Relaxed structures from a DFT study of the (111) twin boundary in monoclinic HfO2

They can include metastable forms and reference structures, such as a clean host or a free molecule. Learned potentials proposed many of the starting structures, and made any amorphous part.

One form of the boundary (44 Hf and 88 O atoms), relaxed in r2SCAN:
132
Lattice="7.2799 0 0 -3.0762 6.7397 0 0.2605 3.8348 31.2499" pbc="T T T"
O 3.371 1.234 0.233
O 6.212 0.538 0.478
O 1.141 2.907 0.713
O 5.019 3.942 0.889
Hf -0.752 2.491 1.342
Hf 3.121 2.985 1.253
Hf 1.274 6.548 1.482
Hf -2.605 6.044 1.568
O 2.768 5.092 1.927
O -0.622 6.123 2.098
O 4.651 1.765 2.361
O 0.248 1.055 2.582
O -0.313 3.516 3.059
O 2.535 2.835 3.3
O 4.736 5.152 3.517
O 1.333 6.256 3.717
Hf -0.568 5.291 4.058
Hf 2.825 4.807 4.165
Hf 0.68 2.096 4.303
Hf 4.054 1.601 4.398
O 2.203 0.652 4.738
O 6.049 1.584 4.877
O 0.96 4.086 5.157
O 3.693 3.322 5.487
O 3.338 5.845 5.824
O -1.177 5.222 6.071
O 0.83 1.851 6.508
O 1.022 7.449 6.535
Hf 6.1 0.876 6.872
O 5.804 2.916 7.145
Hf 4.338 4.414 7.073
Hf -0.896 7.064 7.068
Hf 0.415 3.912 7.205
O 2.32 4.5 8.003
O 4.514 6.556 7.981
O -0.439 5.375 8.372
O 2.388 1.257 8.994
O 0.25 2.968 9.047
O 4.473 3.765 9.119
O 2.55 7.309 9.233
Hf -2.711 7.901 9.816
Hf 4.116 1.822 9.95
Hf 2.869 4.977 10.005
Hf -0.931 4.417 10.12
O 4.812 5.88 10.547
O 0.942 4.988 10.678
O 5.96 2.501 10.987
O 3.044 3.243 11.114
O 0.597 7.537 11.615
O -2.206 8.165 11.834
O 2.845 5.887 12.053
O -1.002 4.779 12.305
Hf 0.893 5.768 12.632
Hf 4.738 6.215 12.725
Hf 2.695 2.209 12.877
Hf 6.577 2.667 12.974
O 1.203 3.646 13.32
O 4.592 2.61 13.501
O -0.666 6.986 13.729
O 3.776 7.664 13.981
O 4.283 5.19 14.44
O 1.463 5.9 14.687
O 6.52 3.534 14.937
O 2.641 2.49 15.115
Hf 4.542 3.45 15.477
Hf 1.139 3.946 15.551
Hf 3.325 6.628 15.699
Hf -0.078 7.124 15.773
O 1.823 8.085 16.135
O -2.055 7.04 16.313
O 3.001 4.674 16.563
O 0.181 5.384 16.81
O 0.688 2.91 17.269
O 5.131 3.589 17.521
O -0.128 7.964 17.749
O 3.261 6.928 17.93
Hf -2.113 7.907 18.276
Hf 1.769 8.366 18.373
Hf -0.274 4.359 18.524
Hf 3.572 4.807 18.618
O 5.466 5.795 18.945
O 1.619 4.687 19.197
O 6.67 2.41 19.416
O 3.867 3.037 19.634
O 1.42 7.331 20.135
O -1.496 8.073 20.263
O 3.522 5.586 20.572
O -0.348 4.694 20.703
Hf 5.395 6.158 21.13
Hf 1.595 5.598 21.244
Hf 0.348 8.752 21.3
Hf 7.175 2.673 21.434
O 1.915 3.265 22.017
O -0.009 6.81 22.131
O 4.214 7.606 22.203
O 2.076 9.318 22.256
O 4.903 5.199 22.878
O 2.144 6.074 23.247
O -0.05 4.018 23.269
Hf 4.05 6.662 24.045
O -1.34 7.659 24.104
Hf 5.36 3.51 24.182
Hf 0.126 6.161 24.177
Hf -1.636 9.699 24.378
O 3.442 3.125 24.715
O 3.634 8.724 24.742
O 5.641 5.353 25.179
O 1.126 4.729 25.426
O 0.771 7.253 25.763
O 3.504 6.489 26.093
O -1.585 8.991 26.373
O 2.262 9.922 26.512
Hf 3.784 8.478 26.947
Hf 0.41 8.973 26.852
Hf 1.639 5.768 27.085
Hf 5.032 5.283 27.192
O 3.131 4.318 27.532
O -0.271 5.422 27.733
O 1.929 7.739 27.95
O 4.777 7.059 28.19
O 4.216 9.519 28.668
O -0.187 8.81 28.889
O 5.086 4.452 29.152
O 1.696 5.482 29.323
Hf 7.07 4.53 29.681
Hf 3.19 4.027 29.768
Hf 5.216 8.083 29.908
Hf 1.343 7.59 29.997
O -0.555 6.632 30.361
O 3.323 7.667 30.537
O -1.748 10.037 30.772
O 1.093 9.34 31.017

One form of the boundary (44 Hf and 88 O atoms), relaxed in r2SCAN:
132
Lattice="7.2799 0 0 -3.0762 6.7397 0 3.4502 2.2614 31.0211" pbc="T T T"
Hf 2.871 4.887 0.142
Hf -0.514 5.399 0.099
O 0.982 3.94 0.512
O 4.854 4.976 0.683
O 2.867 0.622 0.946
O 2.624 6.643 1.163
O 5.173 2.378 1.628
O 0.743 1.71 1.912
O 2.927 4.059 2.134
O -0.45 5.094 2.298
Hf 4.917 4.129 2.639
Hf 6.16 0.951 2.845
Hf 1.059 3.656 2.809
Hf 2.289 0.495 3.009
O 4.593 6.225 3.29
O 4.265 0.554 3.531
O 6.444 2.931 3.765
O 1.974 2.207 4.095
O 1.384 4.646 4.561
O 4.278 3.944 4.657
O -0.723 6.321 4.909
O 6.26 0.692 5.016
Hf 4.64 5.911 5.46
Hf 1.22 6.503 5.527
Hf 5.883 2.659 5.724
Hf 2.44 3.323 5.85
O 3.95 1.826 6.206
O 2.805 5.384 6.402
O 0.533 2.736 6.664
O 5.538 4.384 6.72
O -2.069 6.86 7.193
O 0.564 5.861 7.526
O 5.763 1.012 7.67
O 3.055 3.589 7.908
Hf -1.2 5.388 8.349
Hf 7.564 1.624 8.449
Hf 2.443 5.564 8.489
Hf 4.148 1.998 8.645
O 6.084 3.197 8.993
O 2.201 1.509 9.22
O 4.236 6.163 9.381
O 1.475 6.999 9.774
O 1.729 4.439 10.05
O -0.892 5.298 10.429
O 4.07 2.89 10.535
O 7.471 1.794 10.708
Hf 2.117 2.71 11.127
Hf 6.012 3.29 11.184
Hf 0.924 5.943 11.398
Hf 4.8 6.451 11.444
O -0.578 7.418 11.858
O 2.851 6.255 12.017
O 0.595 3.936 12.232
O 5.064 4.691 12.468
O 5.53 2.182 12.868
O 2.738 2.92 13.156
O 4.73 7.333 13.394
O 0.86 6.218 13.595
Hf 2.766 7.193 13.937
Hf -0.633 7.693 14.038
Hf 4.607 3.63 14.164
Hf 1.21 4.121 14.264
O 3.113 5.089 14.629
O 6.512 4.003 14.798
O 4.301 1.665 15.03
O 1.493 2.383 15.305
O 6.161 6.618 15.716
O 3.353 7.336 15.991
O 1.142 4.998 16.223
O 4.54 3.912 16.393
Hf 6.444 4.881 16.757
Hf 3.047 5.371 16.857
Hf 8.286 1.308 16.983
Hf 4.887 1.808 17.084
O 6.794 2.783 17.426
O 2.924 1.668 17.627
O 4.916 6.081 17.865
O 2.123 6.819 18.153
O 2.59 4.31 18.553
O 7.059 5.066 18.789
O 4.803 2.746 19.004
O 8.232 1.583 19.163
Hf 2.854 2.55 19.577
Hf 6.73 3.058 19.623
Hf 1.642 5.711 19.837
Hf 5.537 6.291 19.894
O 0.183 7.207 20.313
O 3.583 6.111 20.486
O 8.546 3.703 20.592
O 5.925 4.562 20.971
O 6.179 2.002 21.247
O 3.418 2.838 21.64
O 5.453 7.492 21.801
O 1.57 5.804 22.028
Hf 3.506 7.003 22.376
Hf 5.211 3.437 22.532
Hf 0.09 7.377 22.572
Hf 8.854 3.613 22.672
O 4.599 5.412 23.113
O 1.891 7.989 23.351
O 7.09 3.14 23.495
O 9.723 2.141 23.828
O 2.116 4.617 24.301
O 7.121 6.265 24.357
O 4.849 3.617 24.619
O 3.704 7.175 24.815
Hf 5.214 5.678 25.171
Hf 1.771 6.342 25.297
Hf 6.434 2.498 25.494
Hf 3.014 3.09 25.561
O 1.394 8.309 26.005
O 8.377 2.68 26.112
O 3.376 5.057 26.364
O 6.27 4.355 26.46
O 5.68 6.794 26.926
O 1.21 6.071 27.256
O 3.389 8.447 27.49
O 3.061 2.777 27.731
Hf 5.365 8.506 28.012
Hf 6.595 5.345 28.212
Hf 1.494 8.05 28.176
Hf 2.737 4.872 28.383
O 8.104 3.907 28.724
O 4.727 4.942 28.887
O 6.911 7.291 29.109
O 2.481 6.623 29.394
O 5.03 2.358 29.858
O 4.787 8.379 30.075
O 2.8 4.025 30.338
O 6.672 5.061 30.51
Hf 8.168 3.602 30.922
Hf 4.783 4.114 30.879

One form of the boundary (96 Hf and 192 O atoms), relaxed in r2SCAN:
288
Lattice="10.3562 -6.7397 0 4.2037 6.7397 0 4.0855 2.1171 34.0037" pbc="T T T"
O 4.925 -2.127 0.224
O 12.22 -2.121 0.208
O 7.756 -2.827 0.482
O 4.672 3.894 0.475
O 2.684 -0.487 0.7
O 9.963 -0.497 0.716
O 9.642 -6.148 0.883
O 6.559 0.574 0.886
Hf 8.06 -0.877 1.347
Hf 4.655 -0.382 1.251
Hf 11.943 -0.381 1.253
Hf 4.985 5.862 1.33
Hf 5.886 -3.555 1.479
Hf 2.818 3.195 1.479
Hf 9.286 -4.045 1.568
Hf 6.21 2.671 1.572
O 4.296 1.718 1.931
O 11.588 1.725 1.918
O 11.259 -3.91 2.103
O 8.185 2.77 2.102
O 6.193 -1.593 2.364
O 13.475 -1.584 2.352
O 8.998 -2.319 2.647
O 5.956 4.422 2.587
O 1.251 0.178 3.024
O 8.525 0.167 3.049
O 4.053 -0.571 3.285
O 11.352 -0.53 3.301
O 9.372 -4.98 3.485
O 6.277 1.76 3.509
O 2.859 2.916 3.703
O 10.151 2.904 3.674
Hf 11.333 -4.799 4.027
Hf 11.655 1.459 4.135
Hf 8.245 1.913 4.062
Hf 4.354 1.434 4.152
Hf 9.479 -1.224 4.331
Hf 6.4 5.48 4.292
Hf 5.573 -1.785 4.395
Hf 12.877 -1.741 4.413
O 7.869 3.975 4.748
O 10.974 -2.659 4.789
O 4.504 5.027 4.884
O 7.535 -1.601 4.994
O 2.492 0.731 5.131
O 9.839 0.771 5.13
O 5.188 -0.061 5.466
O 12.51 -0.005 5.499
O 8.03 -4.193 5.744
O 4.833 2.498 5.776
O 10.761 -4.852 6.045
O 7.642 1.645 6.103
O 9.844 3.818 6.32
O 12.933 -2.621 6.457
O 6.56 5.262 6.518
O 9.553 -1.371 6.558
Hf 7.579 -2.5 6.88
Hf 4.582 4.283 6.913
Hf 11.019 -2.95 7.026
Hf 13.229 1.138 7.028
Hf 7.898 3.672 6.967
Hf 5.775 1.059 7.081
O 14.628 -0.402 7.176
Hf 1.941 0.593 7.168
Hf 9.465 0.738 7.224
O 6.662 -0.806 7.654
O 9.175 -3.484 7.925
O 6.045 3.106 7.854
O 3.852 1.183 7.971
O 11.223 1.332 7.96
O 11.516 -4.617 8.311
O 8.539 2.187 8.316
O 8.493 4.785 8.674
O 11.27 -1.921 8.919
O 9.012 -0.215 8.959
O 13.355 0.632 9.098
O 3.895 3.983 9.053
O 5.998 6.435 9.068
O 6.067 0.888 9.28
O 7.353 -2.743 9.368
Hf 5.972 -1.194 9.684
Hf 9.363 -2.014 9.751
Hf 4.438 2.129 9.813
Hf 13.07 -1.308 9.928
Hf 11.808 1.871 10.016
Hf 7.055 5.122 10.01
Hf 11.04 -5.477 10.115
Hf 7.963 1.404 10.107
O 9.566 -4.005 10.547
O 6.649 3.101 10.487
O 9.868 1.829 10.648
O 2.554 1.882 10.606
O 4.282 -0.219 10.737
O 7.526 -0.519 10.952
O 14.725 -0.548 11.033
O 11.88 0.066 11.049
O 9.474 4.408 11.475
O 12.638 -2.332 11.609
O 9.745 -1.691 11.765
O 4.557 2.544 11.927
O 11.779 2.701 12.045
O 6.643 5.142 12.013
O 11.03 -5.049 12.314
O 7.894 1.715 12.282
Hf 12.908 -4.114 12.588
Hf 9.804 2.7 12.562
Hf 9.458 -3.623 12.713
Hf 6.349 3.149 12.683
Hf 4.346 -0.898 12.801
Hf 11.595 -0.894 12.838
Hf 8.206 -0.418 12.919
Hf 5.092 6.323 12.977
O 10.094 0.531 13.279
O 2.856 0.561 13.299
O 6.202 -0.416 13.403
O 13.451 -0.423 13.479
O 11.299 -2.834 13.698
O 8.265 3.937 13.677
O 8.432 -2.178 13.913
O 5.222 4.501 13.895
O 5.953 2.126 14.425
O 13.229 2.124 14.443
O 10.358 2.802 14.642
O 3.07 2.8 14.65
O 8.139 0.391 14.898
O 15.424 0.374 14.933
O 4.279 -0.593 15.081
O 11.528 -0.592 15.102
Hf 6.156 0.37 15.425
Hf 13.418 0.366 15.45
Hf 2.761 0.852 15.517
Hf 10.022 0.857 15.51
Hf 11.874 -2.704 15.75
Hf 4.923 3.542 15.666
Hf 12.209 3.55 15.664
Hf 8.81 4.041 15.741
O 6.504 -1.741 16.096
O 13.765 -1.744 16.112
O 9.889 -2.744 16.287
O 6.818 4.013 16.254
O 4.619 1.599 16.517
O 11.899 1.602 16.534
O 12.095 -4.464 16.741
O 9.025 2.279 16.745
O 9.62 -0.162 17.259
O 6.551 6.581 17.262
O 6.747 0.515 17.47
O 14.027 0.518 17.487
O 11.827 -1.896 17.749
O 8.757 4.861 17.717
O 4.88 3.861 17.891
O 12.141 3.858 17.908
Hf 9.836 -1.923 18.263
Hf 6.437 -1.433 18.339
Hf 13.723 -1.425 18.337
Hf 6.771 4.821 18.254
Hf 8.624 1.261 18.494
Hf 15.884 1.265 18.487
Hf 12.49 1.747 18.579
Hf 5.227 1.751 18.553
O 7.118 2.709 18.902
O 14.366 2.71 18.923
O 3.221 1.743 19.071
O 10.506 1.726 19.105
O 8.288 -0.685 19.362
O 15.575 -0.683 19.353
O 5.416 -0.007 19.561
O 12.693 -0.009 19.578
O 13.423 -2.384 20.108
O 10.213 4.295 20.091
O 10.38 -1.82 20.327
O 7.346 4.952 20.306
O 5.195 2.54 20.525
O 12.444 2.533 20.601
O 8.552 1.586 20.725
O 15.79 1.556 20.705
Hf 13.553 -4.206 21.027
Hf 10.439 2.535 21.085
Hf 7.051 3.011 21.166
Hf 14.299 3.015 21.202
Hf 12.296 -1.031 21.321
Hf 9.187 5.74 21.291
Hf 8.842 -0.582 21.442
Hf 5.737 6.231 21.416
O 10.752 0.403 21.722
O 7.616 7.166 21.69
O 12.003 -3.025 21.991
O 6.867 -0.584 21.959
O 14.088 -0.427 22.076
O 8.9 3.808 22.238
O 6.008 4.449 22.394
O 9.171 -2.291 22.529
O 6.766 2.052 22.954
O 3.921 2.666 22.971
O 11.12 2.636 23.052
O 14.363 2.336 23.266
O 16.092 0.235 23.398
O 8.778 0.288 23.355
O 11.997 -0.984 23.517
O 9.08 6.122 23.457
Hf 10.682 0.714 23.897
Hf 7.605 7.595 23.889
Hf 11.591 -3.005 23.994
Hf 6.838 0.246 23.987
Hf 5.575 3.425 24.076
Hf 14.207 -0.012 24.191
Hf 12.674 3.311 24.32
Hf 9.283 4.131 24.252
O 11.293 4.86 24.636
O 12.579 1.229 24.724
O 12.647 -4.318 24.935
O 5.291 1.486 24.906
O 14.75 -1.866 24.95
O 9.634 2.332 25.045
O 7.376 4.038 25.085
O 10.152 -2.668 25.33
O 10.106 -0.069 25.688
O 7.129 6.734 25.693
O 7.423 0.785 26.044
O 14.793 0.934 26.033
O 12.6 -0.989 26.149
O 9.47 5.601 26.078
O 11.984 2.923 26.349
Hf 9.181 1.379 26.779
Hf 16.704 1.524 26.836
O 4.017 2.519 26.828
Hf 12.871 1.058 26.922
Hf 10.748 -1.554 27.037
Hf 5.417 0.979 26.976
Hf 7.626 5.067 26.978
Hf 14.064 -2.166 27.09
Hf 11.066 4.617 27.124
O 9.092 3.488 27.445
O 12.085 -3.145 27.486
O 5.712 4.738 27.546
O 8.801 -1.701 27.684
O 11.004 0.472 27.901
O 7.885 6.969 27.959
O 13.812 -0.38 28.228
O 10.615 6.311 28.26
O 6.136 2.122 28.505
O 13.458 2.178 28.537
O 8.807 1.346 28.873
O 16.153 1.386 28.872
O 11.11 3.718 29.009
O 14.142 -2.91 29.119
O 7.671 4.776 29.214
O 10.777 -1.858 29.256
Hf 5.768 3.858 29.591
Hf 13.073 3.903 29.609
Hf 12.246 -3.363 29.712
Hf 9.166 3.341 29.673
Hf 10.4 0.204 29.942
Hf 6.991 0.658 29.868
Hf 14.291 0.683 29.852
Hf 7.312 6.916 29.977
O 8.494 -0.786 30.33
O 15.787 -0.798 30.3
O 12.369 0.357 30.495
O 9.273 7.097 30.518
O 7.294 2.647 30.702
O 14.593 2.688 30.718
O 17.395 1.94 30.98
O 10.121 1.951 30.955
O 12.689 -2.305 31.417
O 9.648 4.437 31.357
O 12.452 3.71 31.64
O 5.171 3.701 31.652
O 10.46 -0.652 31.902
O 7.387 6.027 31.9
O 7.057 0.392 32.086
O 14.349 0.399 32.072
Hf 12.435 -0.554 32.432
Hf 9.359 6.162 32.435
Hf 15.828 -1.078 32.525
Hf 12.759 5.672 32.524
Hf 13.661 -3.745 32.674
Hf 10.586 2.994 32.657
Hf 6.702 2.498 32.751
Hf 13.99 2.499 32.752
O 12.087 1.543 33.118
O 9.003 8.266 33.121
O 8.682 2.614 33.287
O 15.961 2.604 33.303
O 13.974 -1.777 33.529
O 10.89 4.944 33.522
O 6.426 4.238 33.795
O 13.72 4.244 33.78

One form of the boundary (44 Hf and 88 O atoms), relaxed in r2SCAN:
132
Lattice="7.2799 0 0 -3.0762 6.7397 0 -0.3858 0.3607 31.3649" pbc="T T T"
O 3.311 1.205 0.27
O 6.211 0.543 0.474
O 1.129 2.985 0.733
O 5.014 3.935 0.898
Hf 3.124 2.977 1.248
Hf -0.751 2.485 1.332
Hf 1.279 6.524 1.484
Hf -2.589 6.057 1.582
O 2.803 5.088 1.93
O -0.596 6.038 2.105
O 4.657 1.736 2.341
O 0.321 1.094 2.526
O -0.399 3.485 3.108
O 2.53 2.85 3.31
O 4.722 5.294 3.583
O 1.347 6.205 3.715
Hf -0.556 5.258 4.098
Hf 2.856 4.778 4.177
Hf 0.709 2.125 4.289
Hf 4.096 1.557 4.388
O 2.226 0.608 4.729
O 6.112 1.444 4.835
O 0.956 4.086 5.199
O 3.969 3.342 5.311
O 3.23 5.682 6.039
O -1.183 5.174 6.195
O 4.141 0.863 6.414
O 0.773 1.83 6.372
Hf 6.206 0.865 6.799
Hf 2.231 0.313 6.945
Hf 4.154 4.222 7.134
Hf 0.342 3.916 7.358
O 5.823 2.76 7.469
O 2.395 3.437 7.749
O 0.458 0.204 8.147
O 0.243 5.861 8.231
O -2.145 4.566 8.88
O 2.613 5.472 9.236
O 0.342 3.191 9.287
O 3.83 1.941 9.543
Hf 5.636 2.921 9.979
Hf 2.311 3.473 9.956
Hf 4.403 6.119 10.099
Hf 1.04 6.597 10.121
O 6.068 0.912 10.498
O -0.957 6.539 10.668
O 4.125 4.148 11.045
O 1.273 4.864 11.239
O 1.805 2.388 11.643
O -1.027 3.096 11.948
O 4.076 0.697 12.134
O -2.91 6.423 12.33
Hf 2.087 0.642 12.655
Hf 5.95 1.118 12.804
Hf 0.855 3.829 12.923
Hf 4.721 4.316 13.061
O -0.659 5.284 13.377
O 2.744 4.216 13.582
O 0.545 1.859 13.781
O 4.979 2.552 14.053
O 2.426 6.822 14.506
O 2.677 0.8 14.729
O 4.661 5.18 15
O 0.78 4.121 15.165
Hf 2.679 5.08 15.545
Hf -0.708 5.588 15.598
Hf 4.526 1.512 15.767
Hf 1.139 2.02 15.82
O 3.038 2.979 16.2
O -0.843 1.921 16.365
O 1.141 6.301 16.635
O 1.392 0.279 16.859
O -1.161 4.548 17.312
O 3.273 5.242 17.584
O 1.074 2.885 17.783
O 4.477 1.816 17.988
Hf -0.903 2.785 18.304
Hf 2.962 3.272 18.441
Hf -2.132 5.982 18.561
Hf 1.731 6.459 18.71
O 6.728 0.678 19.035
O -0.258 6.403 19.231
O 4.845 4.004 19.416
O 2.013 4.712 19.722
O 2.545 2.236 20.126
O -0.307 2.952 20.32
O 4.775 0.561 20.697
O -2.25 6.189 20.867
Hf 2.778 0.503 21.244
Hf -0.585 0.982 21.266
Hf 1.507 3.627 21.409
Hf -1.818 4.18 21.386
O -0.012 5.16 21.822
O 1.205 1.629 22.129
O 3.476 3.91 22.078
O 5.963 2.535 22.485
O 3.575 1.239 23.133
O 3.36 6.896 23.218
O 1.423 3.663 23.616
O -2.005 4.341 23.896
Hf 3.476 3.184 24.007
Hf -0.337 2.878 24.231
Hf 1.587 6.787 24.42
Hf -2.388 6.235 24.566
O 3.045 5.271 24.993
O -0.323 6.237 24.951
O 5.001 1.926 25.17
O 0.588 1.418 25.326
O -0.151 3.758 26.054
O 2.862 3.014 26.166
O -2.294 5.656 26.53
O 1.592 6.492 26.636
Hf -0.278 5.544 26.977
Hf 3.109 4.975 27.076
Hf 0.962 2.322 27.188
Hf 4.374 1.842 27.267
O 2.471 0.896 27.65
O -0.904 1.806 27.782
O 1.288 4.251 28.055
O 4.217 3.615 28.257
O 3.497 6.006 28.838
O -0.84 5.364 29.024
O 4.414 1.062 29.26
O 1.015 2.013 29.435
Hf 6.407 1.043 29.783
Hf 2.539 0.577 29.881
Hf 4.569 4.615 30.033
Hf 0.694 4.123 30.117
O -1.196 3.166 30.467
O 2.689 4.115 30.632
O -2.393 6.557 30.891
O 0.507 5.895 31.095
